Relaxed point defects in Cd2Sb2O7 (Fd-3m)

Each is one defect in a periodic cell, named by the atoms that it adds and removes. Nearby atoms may have rearranged, and its site needn't be the most stable one. Unless it was free, the lattice is the bulk crystal's, which may come from another functional.

O in place of one Sb atom (Cd16O57Sb15, charge -1, atomic moments summing to 1.8 μB), loosely relaxed in r2SCAN:
88
Lattice="0 10.2986 0 -10.2986 0 0 0 0 10.2986" pbc="T T T"
Sb -5.147 0.003 0.008
Sb -7.71 7.742 0.052
O -1.248 3.829 0.739
O -6.451 9.055 0.809
O -3.865 3.304 1.243
O -8.988 4.374 1.195
O -9.001 1.28 1.282
O -5.899 1.292 1.304
O -1.81 1.267 1.268
O -3.87 6.44 1.278
O -0.741 6.426 1.268
O -9.024 8.486 1.304
O -3.85 9.536 1.281
O -6.973 6.487 1.423
O -6.404 3.886 1.841
O -1.288 8.983 1.826
Cd -0.047 2.546 2.545
Sb -7.786 5.089 2.535
Sb -5.117 2.565 2.568
Sb 0 7.696 2.583
Cd -7.718 10.272 2.574
Sb -2.559 10.287 2.57
Cd -2.672 5.186 2.701
Cd -5.098 7.669 2.682
O -3.861 1.244 3.309
O -9.025 6.383 3.323
O -1.245 0.738 3.831
O -8.552 3.752 3.753
O -4.235 3.788 3.787
O -6.397 1.842 3.9
O -1.287 3.854 3.856
O -1.258 6.962 3.874
O -9.533 8.962 3.884
O -6.439 8.984 3.883
O -3.31 9.072 3.895
O -6.606 5.754 4.063
O -3.887 6.499 4.277
O -8.984 1.192 4.378
O -5.819 4.815 4.824
Sb -7.788 2.536 5.093
Sb -2.636 7.677 5.125
Cd -5.122 10.275 5.148
Cd -2.672 2.695 5.181
Cd -0.045 5.161 5.163
Sb -0.015 10.251 5.153
Cd -7.655 7.707 5.264
O -6.626 4.086 5.749
O -1.3 8.969 5.896
O -3.868 1.281 6.443
O -0.743 1.264 6.427
O -9.035 3.323 6.381
O -9.091 6.449 6.449
O -1.856 6.406 6.409
O -8.984 9.57 6.45
O -6.974 1.433 6.498
O -3.899 4.269 6.505
O -3.854 8.485 6.459
O -6.12 6.565 6.564
O -1.274 3.865 6.96
O -6.361 9.181 7.002
Sb -7.711 0.052 7.745
Sb -0.005 2.581 7.697
Cd -5.105 2.662 7.693
Sb -2.637 5.127 7.683
Cd -7.661 5.269 7.721
Sb -5.185 7.722 7.719
Cd -0.047 7.721 7.724
Cd -2.589 10.268 7.713
O -9.026 1.303 8.486
O -3.861 6.454 8.48
O -1.292 1.822 8.985
O -9.541 3.884 8.96
O -6.441 3.884 8.991
O -1.303 5.894 8.973
O -8.433 9.022 9.023
O -4.412 9.014 9.017
O -1.286 9.015 9.02
O -6.452 0.805 9.061
O -3.311 3.889 9.068
O -6.367 7.004 9.173
O -3.854 1.279 9.537
O -8.988 6.45 9.571
Cd -7.717 2.574 10.278
Sb -2.561 2.567 10.289
Cd -5.126 5.152 10.28
Sb -0.018 5.153 10.255
Cd -2.592 7.711 10.276
Cd -10.287 10.292 10.295

O in place of one Sb atom (Cd16O57Sb15, charge -3), loosely relaxed in r2SCAN:
88
Lattice="0 10.2986 0 -10.2986 0 0 0 0 10.2986" pbc="T T T"
Cd -10.281 0.001 0
Sb -5.131 0.019 0.009
Cd -7.677 2.585 0.003
Sb -7.694 7.751 0.052
O -1.24 3.838 0.749
O -6.45 9.081 0.8
O -3.908 3.277 1.161
O -8.979 4.402 1.213
O -3.81 9.52 1.236
O -8.994 1.293 1.291
O -5.886 1.321 1.295
O -1.806 1.288 1.289
O -3.853 6.425 1.268
O -0.726 6.455 1.251
O -9.014 8.502 1.293
O -6.967 6.509 1.421
O -6.398 3.898 1.844
O -1.257 9.014 1.812
Cd -7.682 0.003 2.587
Sb -5.075 2.597 2.599
Cd -0.028 2.57 2.567
Sb -7.761 5.113 2.555
Sb -10.29 7.714 2.579
Sb -2.557 10.283 2.566
Cd -5.072 7.625 2.728
Cd -2.702 5.172 2.765
O -3.94 1.129 3.261
O -9.023 6.412 3.309
O -4.095 3.706 3.742
O -1.263 0.752 3.844
O -8.53 3.768 3.762
O -6.416 1.84 3.878
O -1.198 3.88 3.88
O -1.232 6.983 3.87
O -9.528 9.001 3.865
O -6.429 8.992 3.883
O -3.274 9.053 3.878
O -6.638 5.788 4.074
O -3.861 6.495 4.296
O -8.994 1.221 4.394
O -5.909 4.67 4.671
Sb -7.767 2.554 5.105
Sb -2.635 7.656 5.119
Cd -5.099 10.284 5.135
Cd -2.681 2.751 5.191
Cd -0.005 5.175 5.17
Sb -0.02 10.264 5.153
Cd -7.618 7.705 5.28
O -6.645 4.074 5.78
O -1.293 8.969 5.885
O -3.854 1.26 6.429
O -9.022 3.308 6.409
O -1.812 6.431 6.429
O -0.732 1.26 6.45
O -6.968 1.41 6.488
O -3.86 4.29 6.508
O -9.072 6.459 6.457
O -3.838 8.487 6.46
O -8.986 9.58 6.451
O -6.092 6.553 6.563
O -1.233 3.871 6.984
O -6.366 9.164 7.001
Cd -5.065 2.718 7.639
Sb -7.695 0.052 7.742
Sb -10.288 2.581 7.714
Sb -2.632 5.123 7.66
Cd -7.621 5.274 7.707
Sb -5.17 7.709 7.709
Cd -0.052 7.716 7.714
Cd -2.602 10.261 7.697
O -9.009 1.298 8.497
O -3.829 6.472 8.489
O -1.255 1.813 9.015
O -9.521 3.872 8.992
O -6.424 3.884 8.995
O -1.285 5.889 8.967
O -8.427 9.022 9.019
O -4.425 9.021 9.005
O -1.284 9.018 9.017
O -6.442 0.805 9.059
O -3.27 3.891 9.068
O -6.354 7.009 9.176
O -3.817 1.26 9.52
O -8.973 6.452 9.576
Sb -2.551 2.572 10.288
Cd -5.096 5.136 10.287
Sb -0.01 5.157 10.26
Cd -2.6 7.695 10.267

O in place of one Sb atom (Cd16O57Sb15, charge -5), loosely relaxed in r2SCAN:
88
Lattice="0 10.2986 0 -10.2986 0 0 0 0 10.2986" pbc="T T T"
Cd -7.706 2.641 0.015
Sb -2.518 2.606 0.03
Cd -5.16 5.214 0.039
Sb -7.719 7.758 0.005
O -6.477 9.111 0.745
O -1.201 3.858 0.779
O -5.871 1.366 1.204
O -3.857 3.317 1.23
O -8.96 4.464 1.231
O -7.021 6.451 1.23
O -0.754 6.514 1.212
O -3.823 9.583 1.212
O -9.015 1.306 1.266
O -1.8 1.305 1.308
O -3.868 6.466 1.292
O -9.011 8.507 1.298
O -6.453 3.888 1.776
O -1.285 9.048 1.809
Cd -7.724 0.013 2.591
Sb -2.599 0.01 2.578
Sb -5.148 2.634 2.581
Cd -0.028 2.601 2.605
Sb -7.71 5.183 2.607
Sb -0.016 7.742 2.57
Cd -2.819 5.167 2.819
Cd -5.152 7.556 2.798
O -3.944 1.218 3.274
O -9.14 6.384 3.274
O -6.554 1.798 3.703
O -8.602 3.791 3.727
O -4.369 3.811 3.801
O -6.544 6.067 3.766
O -9.546 9.047 3.84
O -3.34 9.054 3.845
O -1.316 0.759 3.859
O -1.313 3.886 3.895
O -1.267 7.03 3.859
O -6.433 9.061 3.881
O -9.119 1.342 4.357
O -3.841 6.485 4.376
Sb -0.02 0.005 5.149
Sb -7.713 2.587 5.081
Cd -10.296 5.161 5.122
Sb -2.641 7.701 5.124
Cd -5.182 0.045 5.171
Cd -2.858 2.806 5.163
Cd -7.486 7.53 5.19
O -6.679 4.299 5.38
O -1.349 9.037 5.846
O -7.229 0.962 6.137
O -6.107 3.073 6.119
O -8.942 3.303 6.446
O -9.014 6.406 6.413
O -3.839 1.236 6.455
O -0.732 1.284 6.475
O -5.931 6.468 6.54
O -1.771 6.508 6.46
O -3.846 8.528 6.464
O -9.162 9.483 6.533
O -3.794 4.332 6.56
O -1.167 3.926 6.995
O -6.451 9.021 7.027
Cd -7.483 5.144 7.523
Sb -10.257 2.601 7.714
Sb -2.571 5.174 7.684
Sb -5.145 7.694 7.704
Cd -0.004 7.692 7.682
Sb -7.751 10.287 7.689
Cd -2.551 10.259 7.673
Cd -4.883 2.711 7.867
O -8.973 1.319 8.482
O -3.779 6.511 8.529
O -6.409 0.798 8.925
O -1.24 1.849 9.029
O -9.508 3.869 9.023
O -1.257 5.903 8.986
O -4.407 9.042 8.989
O -1.272 9.02 9.011
O -8.483 9.067 9.05
O -6.401 3.922 9.056
O -3.217 3.938 9.114
O -6.373 7.044 9.115
O -3.802 1.308 9.531
O -9.027 6.511 9.508
Cd -10.287 0.014 10.29
Sb -5.148 0.036 10.261
Sb -10.27 5.187 10.281
Cd -2.592 7.724 10.294

O in place of one Sb atom (Cd16O57Sb15, charge -2, atomic moments summing to 0.9 μB), loosely relaxed in r2SCAN:
88
Lattice="0 10.2986 0 -10.2986 0 0 0 0 10.2986" pbc="T T T"
Sb -5.146 0.001 0.006
Sb -7.711 7.741 0.051
O -1.238 3.82 0.746
O -6.457 9.06 0.803
O -3.862 3.295 1.25
O -8.992 4.382 1.201
O -9.005 1.283 1.285
O -5.901 1.29 1.303
O -1.803 1.263 1.266
O -3.87 6.433 1.252
O -0.735 6.429 1.265
O -9.025 8.488 1.299
O -3.848 9.541 1.279
O -6.976 6.489 1.423
O -6.413 3.879 1.837
O -1.284 8.986 1.823
Sb -7.782 5.092 2.537
Sb -5.119 2.563 2.566
Cd -0.055 2.553 2.555
Sb -10.297 7.698 2.581
Cd -7.715 10.275 2.578
Sb -2.556 10.29 2.57
Cd -2.703 5.208 2.726
Cd -5.082 7.667 2.691
O -3.858 1.25 3.299
O -9.016 6.391 3.32
O -1.234 0.743 3.822
O -8.549 3.756 3.757
O -4.258 3.788 3.786
O -6.405 1.842 3.894
O -1.296 3.859 3.862
O -1.24 6.967 3.878
O -9.531 8.972 3.875
O -6.442 8.996 3.882
O -3.294 9.09 3.9
O -6.599 5.754 4.062
O -3.875 6.51 4.258
O -8.988 1.199 4.383
O -5.808 4.828 4.84
Sb -7.785 2.537 5.096
Sb -2.652 7.659 5.116
Cd -2.707 2.724 5.21
Cd -0.055 5.165 5.169
Cd -5.114 10.267 5.152
Sb -0.019 10.25 5.152
Cd -7.654 7.709 5.267
O -6.622 4.085 5.751
O -1.303 8.963 5.883
O -3.869 1.247 6.437
O -0.733 1.26 6.432
O -9.023 3.32 6.39
O -9.097 6.444 6.446
O -1.847 6.415 6.418
O -8.984 9.571 6.447
O -6.977 1.434 6.5
O -3.881 4.253 6.513
O -3.853 8.477 6.46
O -6.139 6.572 6.564
O -1.246 3.872 6.971
O -6.36 9.185 7.01
Sb -7.71 0.052 7.744
Sb -0.001 2.579 7.7
Cd -5.08 2.682 7.677
Sb -2.657 5.113 7.661
Cd -7.65 5.275 7.715
Sb -5.185 7.71 7.708
Cd -0.065 7.705 7.708
Cd -2.6 10.259 7.696
O -9.026 1.298 8.491
O -3.859 6.456 8.477
O -1.286 1.82 8.989
O -9.534 3.874 8.974
O -6.443 3.883 8.997
O -1.309 5.879 8.968
O -8.437 9.021 9.022
O -4.421 9.009 9.015
O -1.292 9.01 9.014
O -6.46 0.802 9.069
O -3.297 3.896 9.093
O -6.369 7.007 9.174
O -3.851 1.277 9.543
O -8.99 6.447 9.572
Cd -7.716 2.579 10.278
Sb -2.558 2.567 10.293
Cd -5.116 5.151 10.269
Sb -0.023 5.15 10.252
Cd -2.602 7.694 10.262
Cd -10.293 10.29 10.292

O in place of one Sb atom (Cd16O57Sb15, charge -4, atomic moments summing to 0.9 μB), loosely relaxed in r2SCAN:
88
Lattice="0 10.2986 0 -10.2986 0 0 0 0 10.2986" pbc="T T T"
Cd -7.684 2.609 0.009
Sb -2.536 2.584 0.005
Cd -5.112 5.167 0.017
Cd -2.58 7.699 0.01
Sb -7.706 7.769 0.029
O -1.165 3.794 0.734
O -6.476 9.116 0.772
O -8.932 4.426 1.19
O -0.738 6.461 1.204
O -3.833 9.554 1.249
O -8.997 1.279 1.266
O -1.79 1.254 1.259
O -5.849 1.353 1.255
O -3.802 3.305 1.279
O -3.862 6.435 1.301
O -6.997 6.469 1.277
O -9.022 8.482 1.3
O -6.411 3.865 1.759
O -1.286 8.987 1.811
Sb -5.111 2.611 2.603
Cd -0.034 2.574 2.554
Sb -7.696 5.14 2.574
Sb -0.013 7.679 2.571
Cd -7.7 10.261 2.567
Sb -2.567 10.283 2.567
Cd -2.817 5.146 2.839
Cd -5.141 7.525 2.797
O -3.863 1.229 3.285
O -9.13 6.305 3.281
O -8.506 3.666 3.654
O -1.245 0.723 3.82
O -6.462 1.706 3.777
O -4.389 3.797 3.85
O -6.521 5.956 3.805
O -1.27 3.862 3.881
O -1.278 6.971 3.853
O -9.542 8.948 3.859
O -6.424 9.01 3.888
O -3.296 9.064 3.884
O -9.019 1.164 4.334
O -3.862 6.487 4.383
Sb -7.773 2.472 5.027
Sb -2.631 7.671 5.134
Sb -0.015 10.233 5.138
Cd -5.12 10.288 5.135
Cd -2.795 2.8 5.164
Cd 0 5.156 5.161
Cd -7.5 7.534 5.204
O -7.235 4.816 5.61
O -6.359 3.717 5.653
O -1.286 8.96 5.879
O -9.051 3.229 6.312
O -0.742 1.227 6.444
O -6.999 1.319 6.42
O -3.888 1.285 6.43
O -1.796 6.445 6.447
O -9.071 6.483 6.453
O -3.787 8.552 6.487
O -9.006 9.559 6.453
O -3.846 4.311 6.555
O -5.947 6.555 6.583
O -1.223 3.878 6.977
O -6.363 9.144 7.021
Cd -5.083 2.74 7.648
Sb -7.707 0.033 7.721
Cd -2.581 0.013 7.691
Sb -10.282 2.571 7.681
Sb -2.609 5.142 7.689
Sb -5.111 7.749 7.725
Cd -0.052 7.737 7.701
Cd -7.601 5.383 7.801
O -9.008 1.299 8.478
O -3.773 6.517 8.534
O -9.492 3.873 8.948
O -6.444 0.813 9.03
O -1.274 1.832 8.983
O -6.414 3.914 8.996
O -1.249 5.874 8.967
O -8.459 9.04 9.018
O -1.288 9.031 9.018
O -4.386 9.059 9.019
O -3.263 3.937 9.127
O -6.348 7.069 9.146
O -3.831 1.312 9.524
O -8.985 6.479 9.523
Cd -10.289 0.005 10.292
Sb -5.133 0.041 10.297
Sb -10.267 5.149 10.255

Cd in place of one O atom (Cd17O55Sb16, charge +2), relaxed in r2SCAN:
88
Lattice="0 10.2986 0 -10.2986 0 0 0 0 10.2986" pbc="T T T"
Sb -2.578 2.572 0.002
Sb -7.727 7.72 0.002
O -1.286 3.861 0.767
O -6.438 9.013 0.767
O -5.929 1.282 1.294
O -1.809 1.284 1.288
O -3.865 3.321 1.29
O -9.016 4.37 1.294
O -6.978 6.434 1.29
O -3.876 6.423 1.262
O -0.76 6.427 1.287
O -9.014 8.49 1.288
O -3.871 9.539 1.287
O -6.468 3.831 1.804
O -1.226 9.073 1.812
Cd -9.712 0.588 1.982
Sb -2.601 -0.001 2.575
Sb -5.146 2.589 2.58
Sb -7.71 5.153 2.58
Cd -2.655 5.203 2.598
Cd -5.096 7.644 2.598
Sb -0.001 7.697 2.575
Cd -0.122 3.053 2.697
Cd -7.247 10.177 2.698
O -3.871 1.287 3.332
O -9.012 6.427 3.332
O -1.227 0.763 3.8
O -9.536 9.072 3.8
O -6.437 1.808 3.86
O -8.491 3.862 3.86
O -4.415 3.868 3.863
O -6.43 5.884 3.862
O -1.288 6.991 3.863
O -3.308 9.01 3.863
O -1.44 4.029 4.015
O -6.269 8.858 4.015
O -9.013 1.286 4.383
O -3.865 6.434 4.406
Sb 0 0 5.174
Sb -7.726 2.573 5.152
Cd -2.621 2.601 5.196
Sb -5.153 5.145 5.16
Cd -0.024 5.203 5.229
Cd -7.698 7.677 5.195
Sb -2.578 7.721 5.153
Cd -5.095 10.275 5.229
O -6.443 3.855 5.893
O -1.288 9.011 5.882
O -6.977 1.284 6.438
O -3.876 1.312 6.449
O -0.758 1.288 6.445
O -9.014 3.321 6.439
O -3.872 4.391 6.446
O -8.986 6.423 6.449
O -5.908 6.426 6.446
O -1.832 6.433 6.44
O -3.865 8.467 6.44
O -9.011 9.54 6.444
O -1.288 3.868 6.99
O -6.43 9.011 6.99
Cd -5.144 2.599 7.717
Sb -0.004 2.589 7.72
Sb -2.587 5.144 7.729
Cd -7.699 5.155 7.717
Cd -0.024 7.643 7.668
Sb -5.155 7.712 7.729
Sb -7.71 10.294 7.72
Cd -2.656 10.275 7.668
O -9.017 1.282 8.501
O -3.873 6.426 8.482
O -1.442 8.857 8.843
O -6.468 0.771 9.043
O -1.286 1.808 9.011
O -9.528 3.83 9.043
O -6.404 3.895 8.978
O -3.32 3.854 9.019
O -1.288 5.882 9.006
O -6.444 6.979 9.019
O -8.49 9.013 9.011
O -4.417 9.011 9.006
O -3.865 1.284 9.553
O -9.015 6.433 9.553
Cd -0.122 10.176 9.815
Cd -7.664 2.634 10.24
Cd -5.144 5.155 10.275
Sb -0.004 5.152 10.286
Cd -2.622 7.676 10.271
Sb -5.147 10.295 10.287

Cd in place of one O atom (Cd17O55Sb16, charge +4), loosely relaxed in r2SCAN:
88
Lattice="0 10.2986 0 -10.2986 0 0 0 0 10.2986" pbc="T T T"
Sb -2.535 2.565 0.01
Sb -7.733 7.764 0.01
O -1.228 3.833 0.773
O -6.465 9.071 0.773
O -5.978 1.314 1.262
O -1.679 1.254 1.314
O -3.806 3.289 1.31
O -8.985 4.32 1.262
O -3.872 6.427 1.28
O -0.744 6.407 1.29
O -7.009 6.493 1.31
O -9.044 8.619 1.315
O -3.891 9.555 1.29
O -6.428 3.871 1.753
O -1.26 9.039 1.837
Cd -9.914 0.384 2.186
Sb -5.143 2.604 2.561
Sb -7.695 5.156 2.561
Cd -2.686 5.202 2.627
Cd -5.097 7.613 2.627
Sb -0.021 7.654 2.594
Sb -2.644 10.278 2.594
Cd -0.139 3.159 2.715
Cd -7.139 10.161 2.716
O -3.888 1.285 3.317
O -9.013 6.41 3.317
O -1.256 0.737 3.829
O -6.462 1.802 3.805
O -8.497 3.836 3.805
O -9.562 9.042 3.829
O -4.427 3.859 3.862
O -6.439 5.872 3.862
O -1.302 6.969 3.879
O -3.329 8.997 3.879
O -1.473 4.029 4.048
O -6.269 8.825 4.048
O -9.04 1.258 4.25
O -3.876 6.423 4.415
Sb -7.734 2.565 5.109
Cd -2.637 2.597 5.211
Sb -5.162 5.136 5.167
Cd -7.701 7.661 5.211
Sb -2.594 7.705 5.17
Sb -0.019 10.279 5.216
Cd -0.053 5.202 5.26
Cd -5.096 10.246 5.261
O -6.46 3.839 5.863
O -1.302 8.997 5.904
O -7.01 1.265 6.381
O -3.871 1.295 6.445
O -9.034 3.289 6.381
O -9.004 6.428 6.445
O -0.743 1.286 6.461
O -3.876 4.382 6.45
O -5.917 6.423 6.45
O -1.839 6.423 6.451
O -3.876 8.46 6.451
O -9.013 9.556 6.461
O -1.286 3.86 7.001
O -6.439 9.012 7.001
Sb -7.695 0.014 7.718
Sb -10.285 2.603 7.718
Cd -5.102 2.616 7.675
Sb -2.592 5.136 7.736
Cd -7.682 5.197 7.675
Cd -0.052 7.612 7.671
Sb -5.163 7.707 7.736
Cd -2.687 10.247 7.671
O -3.876 6.423 8.49
O -8.988 1.311 8.55
O -1.475 8.824 8.843
O -6.305 3.994 8.878
O -6.431 0.822 9.004
O -1.232 1.801 9.035
O -3.289 3.839 9.034
O -9.477 3.868 9.004
O -1.287 5.87 9.014
O -6.46 7.01 9.034
O -4.428 9.012 9.014
O -8.498 9.066 9.035
O -3.808 1.266 9.585
O -9.033 6.491 9.585
Cd -0.141 10.158 9.711
Cd -7.529 2.769 10.105
Sb -5.144 0.015 10.27
Sb -10.283 5.154 10.269
Cd -5.102 5.196 10.256
Cd -2.638 7.661 10.276

Cd in place of one Sb atom (Cd17O56Sb15, charge -3), loosely relaxed in r2SCAN:
88
Lattice="0 10.2986 0 -10.2986 0 0 0 0 10.2986" pbc="T T T"
Sb -5.149 0 0
Cd 0 0 -0.001
Cd -7.703 2.595 0.024
Sb -2.568 2.568 -0.001
Sb -0.001 5.149 -0.001
Sb -7.732 7.731 -0.001
O -1.264 3.842 0.764
O -6.457 9.035 0.764
O -3.894 3.282 1.211
O -7.016 6.405 1.21
O -3.867 6.431 1.246
O -9.008 1.291 1.29
O -5.897 1.288 1.289
O -1.807 1.281 1.281
O -9.01 4.402 1.287
O -0.765 6.456 1.263
O -9.019 8.492 1.279
O -3.842 9.533 1.262
O -6.442 3.856 1.831
O -1.28 9.018 1.808
Cd -7.704 0.025 2.594
Sb -2.569 0 2.567
Cd -10.274 2.595 2.594
Sb -5.125 2.58 2.58
Sb -7.718 5.173 2.579
Sb 0.001 7.731 2.567
Cd -2.658 5.147 2.656
Cd -5.151 7.641 2.656
O -3.896 1.21 3.282
O -9.085 6.406 3.281
O -1.264 0.765 3.842
O -4.219 3.752 3.753
O -6.545 6.078 3.751
O -9.534 9.036 3.841
O -6.441 1.833 3.859
O -8.467 3.857 3.856
O -1.246 3.867 3.867
O -1.21 7.016 3.894
O -6.432 9.052 3.866
O -3.282 9.086 3.893
O -3.752 6.545 4.216
O -9.009 1.289 4.402
Cd -5.149 0 5.148
Sb 0 0 5.149
Cd -2.656 2.656 5.149
Cd -0.001 5.149 5.149
Cd -7.644 7.641 5.145
Sb -2.581 7.717 5.125
Sb -7.718 2.582 5.173
Cd -5.148 5.151 5.15
O -1.288 9.009 5.896
O -6.548 3.756 6.079
O -7.016 1.216 6.407
O -3.867 1.247 6.431
O -9.089 3.282 6.403
O -9.053 6.432 6.43
O -1.832 6.441 6.441
O -3.856 8.466 6.44
O -0.764 1.263 6.456
O -3.753 4.218 6.544
O -6.083 6.549 6.543
O -9.033 9.534 6.455
O -1.212 3.894 7.016
O -6.4 9.092 7.017
Cd -5.15 2.657 7.64
Cd -7.643 5.151 7.641
Sb -7.73 0.001 7.731
Sb -0.001 2.568 7.731
Sb -2.581 5.125 7.717
Sb -5.173 7.719 7.716
Cd -0.026 7.704 7.702
Cd -2.596 10.273 7.703
O -9.019 1.281 8.49
O -3.86 6.439 8.464
O -6.457 0.765 9.037
O -1.281 1.807 9.018
O -9.534 3.843 9.034
O -6.432 3.868 9.05
O -1.292 5.897 9.011
O -8.491 9.017 9.016
O -4.401 9.008 9.01
O -1.291 9.008 9.007
O -3.283 3.892 9.085
O -6.405 7.017 9.086
O -3.842 1.263 9.533
O -9.036 6.457 9.532
Cd -5.149 5.15 10.297
Cd -2.596 7.704 10.273

Cd in place of one Sb atom (Cd17O56Sb15, charge -2, atomic moments summing to 0.9 μB), loosely relaxed in r2SCAN:
88
Lattice="0 10.2986 0 -10.2986 0 0 0 0 10.2986" pbc="T T T"
Sb -5.149 0 0
Cd -7.713 2.586 0.017
Sb -2.572 2.571 0
Sb 0 5.15 -0.001
O -1.273 3.85 0.761
O -6.449 9.026 0.761
O -3.887 3.296 1.232
O -7.003 6.412 1.23
O -3.864 6.435 1.25
O -9.011 1.289 1.288
O -5.901 1.288 1.289
O -1.811 1.287 1.283
O -9.011 4.398 1.288
O -0.758 6.452 1.27
O -9.013 8.488 1.281
O -3.847 9.541 1.27
O -6.436 3.863 1.836
O -1.281 9.017 1.812
Cd -7.711 0.019 2.588
Sb -2.567 0.004 2.568
Cd -10.281 2.589 2.587
Sb -5.134 2.577 2.577
Sb -7.722 5.165 2.576
Cd -2.635 5.158 2.636
Sb -10.295 7.732 2.568
Cd -5.141 7.665 2.635
O -3.884 1.236 3.296
O -9.062 6.416 3.295
O -1.267 0.765 3.847
O -4.242 3.778 3.774
O -6.521 6.057 3.772
O -9.534 9.032 3.846
O -6.435 1.835 3.865
O -8.465 3.863 3.864
O -1.258 3.867 3.864
O -1.218 7.007 3.888
O -6.432 9.042 3.863
O -3.291 9.08 3.888
O -3.765 6.533 4.231
O -9.009 1.289 4.399
Cd -5.149 0 5.148
Sb 0 0 5.148
Cd -2.634 2.634 5.149
Cd -5.149 5.15 5.149
Cd -0.001 5.15 5.149
Cd -7.665 7.665 5.147
Sb -2.576 7.722 5.125
Sb -7.723 2.577 5.172
O -1.288 9.009 5.898
O -6.534 3.767 6.065
O -7.007 1.222 6.411
O -3.867 1.258 6.434
O -9.08 3.292 6.409
O -9.041 6.432 6.433
O -1.835 6.435 6.433
O -3.862 8.464 6.434
O -9.03 9.534 6.45
O -0.765 1.267 6.451
O -3.778 4.241 6.524
O -6.059 6.522 6.522
O -1.236 3.883 7.002
O -6.413 9.066 7.002
Cd -5.159 2.634 7.661
Sb -0.004 2.567 7.729
Cd -7.665 5.141 7.661
Sb -2.577 5.134 7.721
Sb -5.165 7.722 7.72
Cd -0.019 7.71 7.709
Sb -7.732 10.296 7.729
Cd -2.589 10.28 7.709
O -9.018 1.281 8.486
O -3.865 6.434 8.46
O -6.453 0.758 9.029
O -1.287 1.811 9.015
O -9.542 3.847 9.027
O -6.435 3.864 9.048
O -1.289 5.9 9.01
O -8.487 9.012 9.014
O -4.398 9.01 9.01
O -1.289 9.01 9.008
O -3.296 3.886 9.066
O -6.413 7.003 9.065
O -3.85 1.272 9.536
O -9.027 6.449 9.536
Cd 0 0 10.297
Cd -5.149 5.15 10.297
Sb -7.728 7.727 10.298
Cd -2.587 7.713 10.281

Sb in place of one O atom (Cd16O55Sb17, charge +1), loosely relaxed in r2SCAN:
88
Lattice="0 10.2986 0 -10.2986 0 0 0 0 10.2986" pbc="T T T"
Sb -5.181 0.007 0.02
Sb -2.544 2.568 -0.001
Cd -5.125 5.151 0
Sb -0.002 5.153 0.004
Sb -7.7 7.686 0.004
Cd -2.653 7.658 0.003
O -1.279 3.86 0.772
O -6.478 9.031 0.788
Sb -9.581 1.31 1.253
O -5.997 1.3 1.281
O -1.674 1.27 1.279
O -3.836 3.279 1.305
O -8.989 4.502 1.301
O -6.917 6.449 1.308
O -3.896 6.425 1.302
O -0.785 6.411 1.306
O -9.016 8.372 1.28
O -3.869 9.584 1.303
O -6.436 3.869 1.812
O -1.325 8.952 1.813
Sb -5.171 2.56 2.568
Sb -7.694 5.181 2.591
Cd -2.643 5.188 2.591
Cd -5.122 7.71 2.597
Sb -0.013 7.693 2.587
Sb -2.548 10.286 2.585
Cd -7.697 10.115 2.764
Cd -0.069 2.982 3.062
O -3.847 1.288 3.289
O -9.005 6.437 3.365
O -1.303 0.76 3.895
O -6.455 1.791 3.853
O -4.431 3.843 3.865
O -8.417 3.899 3.913
O -6.418 5.909 3.882
O -1.286 6.973 3.89
O -6.359 8.931 3.945
O -9.562 9.007 3.86
O -3.322 9.014 3.873
O -1.491 4.073 4.093
O -3.862 6.434 4.408
O -8.991 1.279 4.491
Sb -7.692 2.57 5.187
Cd -2.647 2.569 5.209
Sb -5.141 5.141 5.16
Cd -7.686 7.686 5.187
Sb -2.581 7.723 5.158
Cd -5.122 10.279 5.167
Sb -0.007 10.287 5.17
Cd -0.029 5.24 5.261
O -6.413 3.852 5.925
O -1.288 8.997 5.903
O -6.915 1.271 6.434
O -3.892 1.275 6.448
O -0.781 1.287 6.432
O -9.014 3.339 6.43
O -3.86 4.387 6.449
O -8.96 6.425 6.446
O -9.003 9.507 6.43
O -5.886 6.425 6.451
O -1.839 6.432 6.452
O -3.861 8.47 6.451
O -1.289 3.862 6.992
O -6.417 8.995 6.968
Cd -0.023 7.616 7.634
Cd -5.123 2.576 7.72
Sb -0.003 2.569 7.712
Sb -2.579 5.135 7.74
Cd -7.69 5.165 7.705
Sb -5.143 7.714 7.737
Sb -7.699 10.282 7.694
Cd -2.64 10.287 7.687
O -9.004 1.263 8.366
O -3.867 6.42 8.489
O -1.494 8.777 8.8
O -6.352 3.93 8.943
O -6.449 0.764 9.013
O -1.294 1.795 8.989
O -3.323 3.844 9.025
O -9.549 3.876 8.992
O -1.298 5.88 9.024
O -6.417 6.949 9.024
O -8.425 8.953 8.967
O -4.439 9.003 9.044
O -9.018 6.438 9.532
O -3.845 1.267 9.597
Cd -0.073 9.799 9.903
Cd -7.674 2.741 10.132
